Relaxed crystal structures

Li6NI2Br (I4/m), relaxed in r2SCAN:
{"group": "I4/m", "cell": {"a": 6.525, "c": 9.29}, "sites": [["Li", "4e", 0, 0, 0.2072], ["Li", "8h", 0.147, 0.2559, 0], ["N", "2a", 0, 0, 0], ["I", "4d", 0, 0.5, 0.25], ["Br", "2b", 0, 0, 0.5]]}

Li7N2I (Fd-3m), relaxed in r2SCAN:
{"group": "Fd-3m", "origin": 2, "cell": {"a": 10.228}, "sites": [["Li", "8a", 0.125, 0.125, 0.125], ["Li", "48f", 0.334, 0.125, 0.125], ["N", "16c", 0, 0, 0], ["I", "8b", 0.375, 0.375, 0.375]]}

Li5CuN2 (Immm), relaxed in r2SCAN:
{"group": "Immm", "cell": {"a": 3.637, "b": 6.299, "c": 7.47}, "sites": [["Cu", "2a", 0, 0, 0], ["N", "4i", 0, 0, 0.2476], ["Li", "2c", 0.5, 0.5, 0], ["Li", "8l", 0, 0.3328, 0.2686]]}

Li5GeN3 (Cc), relaxed in r2SCAN:
{"group": "Cc", "cell": {"a": 5.861, "b": 10.117, "c": 5.787, "beta": 108.29}, "sites": [["Ge", "4a", 0, 0.08, 0], ["Li", "4a", -0.0451, 0.4129, -0.0365], ["Li", "4a", -0.0076, 0.7618, -0.0291], ["Li", "4a", 0.6895, 0.0879, 0.2144], ["Li", "4a", 0.7707, 0.4004, 0.2386], ["Li", "4a", 0.7376, 0.7601, 0.2209], ["N", "4a", 0.3328, 0.0826, 0.094], ["N", "4a", 0.3815, 0.4306, 0.1372], ["N", "4a", 0.3682, 0.7313, 0.0911]]}

Li5FeN3 (Cc), relaxed in r2SCAN:
{"group": "Cc", "cell": {"a": 5.721, "b": 10.16, "c": 5.871, "beta": 109.14}, "sites": [["Fe", "4a", 0, 0.0797, 0], ["Li", "4a", -0.0286, 0.4126, -0.0235], ["Li", "4a", 0.0043, 0.7606, -0.0261], ["Li", "4a", 0.7138, 0.0875, 0.2312], ["Li", "4a", 0.7682, 0.4061, 0.2454], ["Li", "4a", 0.7551, 0.7582, 0.2289], ["N", "4a", 0.3375, 0.0857, 0.1014], ["N", "4a", 0.388, 0.4311, 0.1366], ["N", "4a", 0.3849, 0.7322, 0.1006]]}

Li4BeN2 (R-3m), relaxed in r2SCAN:
{"group": "R-3m", "cell": {"a": 3.591, "c": 17.372}, "sites": [["Be", "3a", 0, 0, 0], ["N", "6c", 0, 0, 0.0879], ["Li", "6c", 0, 0, 0.2042], ["Li", "6c", 0, 0, 0.4079]]}

Li11Be2N5 (R3m), relaxed in r2SCAN:
{"group": "R3m", "cell": {"a": 3.565, "c": 44.501}, "sites": [["N", "3a", 0, 0, 0], ["N", "3a", 0, 0, 0.7338], ["N", "3a", 0, 0, 0.8024], ["N", "3a", 0, 0, 0.5306], ["N", "3a", 0, 0, 0.5995], ["Be", "3a", 0, 0, 0.7681], ["Be", "3a", 0, 0, 0.5651], ["Li", "3a", 0, 0, 0.3334], ["Li", "3a", 0, 0, 0.6902], ["Li", "3a", 0, 0, 0.0493], ["Li", "3a", 0, 0, 0.4055], ["Li", "3a", 0, 0, 0.1304], ["Li", "3a", 0, 0, 0.4852], ["Li", "3a", 0, 0, 0.848], ["Li", "3a", 0, 0, 0.2007], ["Li", "3a", 0, 0, 0.2627], ["Li", "3a", 0, 0, 0.9504], ["Li", "3a", 0, 0, 0.6431]]}

Li6BN3 (P63/m), relaxed in r2SCAN:
{"group": "P6_3/m", "cell": {"a": 5.495, "c": 6.184}, "sites": [["B", "2c", "1/3", "2/3", 0.25], ["N", "6h", 0.3252, 0.9359, 0.25], ["Li", "12i", 0.7117, 0.0702, 0.4044]]}
